Relaxed point defects in TiN (Fm-3m)

Each is one defect in a periodic cell, named by the atoms that it adds and removes. Nearby atoms may have rearranged, and its site needn't be the most stable one. Unless it was free, the lattice is the bulk crystal's, which may come from another functional.

Be in place of one Ti atom (BeN36Ti35), relaxed in r2SCAN:
72
Lattice="0 -4.2324 8.4648 8.4648 0 4.2324 -4.2324 8.4648 0" pbc="T T T"
Be 0 0 0
N -2.116 4.232 0
N 0 -0.001 2.054
Ti 2.094 0.002 2.094
N 4.232 0 2.116
Ti 0.001 2.093 2.095
N 2.118 2.118 2.117
Ti -2.114 4.23 2.113
N 0.001 4.227 2.109
Ti 2.116 4.232 2.116
N -2.114 6.346 2.118
Ti 0.003 6.352 2.118
N 0 -2.116 4.232
N 2.103 -0.001 4.227
Ti 4.207 0 4.224
N 6.411 0 4.232
Ti -2.116 2.116 4.232
N -0.001 2.112 4.227
Ti 2.114 2.116 4.231
N 4.238 2.103 4.231
Ti 6.371 2.094 4.234
N -2.123 4.231 4.237
Ti -0.006 4.238 4.226
N 2.121 4.238 4.231
Ti 4.241 4.207 4.232
Ti -2.12 6.347 4.235
N 0.005 6.356 4.233
Ti 2.139 6.37 4.233
N 4.233 6.411 4.232
Ti 0 -0.008 4.258
N 2.118 -2.115 6.347
Ti 4.232 -2.116 6.349
N 4.238 -0.001 6.344
Ti 6.37 0.001 6.326
N -2.115 2.115 6.347
Ti -0.001 2.118 6.349
N 2.116 2.116 6.349
Ti 4.234 2.114 6.348
Ti 2.116 4.234 6.347
N 4.233 4.238 6.336
Ti 4.231 6.371 6.326
Ti 0.002 -2.139 6.371
N -0.001 -0.006 6.361
Ti 2.116 -0.001 6.351
N 6.348 2.118 6.35
Ti -2.137 4.231 6.371
N -0.005 4.233 6.353
N 2.115 6.348 6.35
Ti 4.233 4.241 8.439
N -0.001 -2.179 8.465
Ti 2.093 -2.137 8.464
N 4.227 -2.123 8.464
Ti 6.352 -2.114 8.462
Ti -0.008 0.026 8.465
N 2.112 -0.005 8.466
Ti 4.238 -0.006 8.471
N 6.356 0.001 8.46
Ti -2.139 2.138 8.463
N -0.006 2.129 8.466
Ti 2.118 2.116 8.466
N 4.233 2.121 8.47
N -2.179 4.233 8.466
Ti 0.026 4.233 8.473
N 2.129 4.233 8.471
Ti 4.23 -2.12 10.579
N 6.346 -2.114 10.579
N 4.231 0.005 10.588
Ti 6.347 0.003 10.584
N 2.115 2.115 10.58
Ti 4.231 2.139 10.602
Ti 2.138 4.231 10.604
N 4.233 4.233 10.643
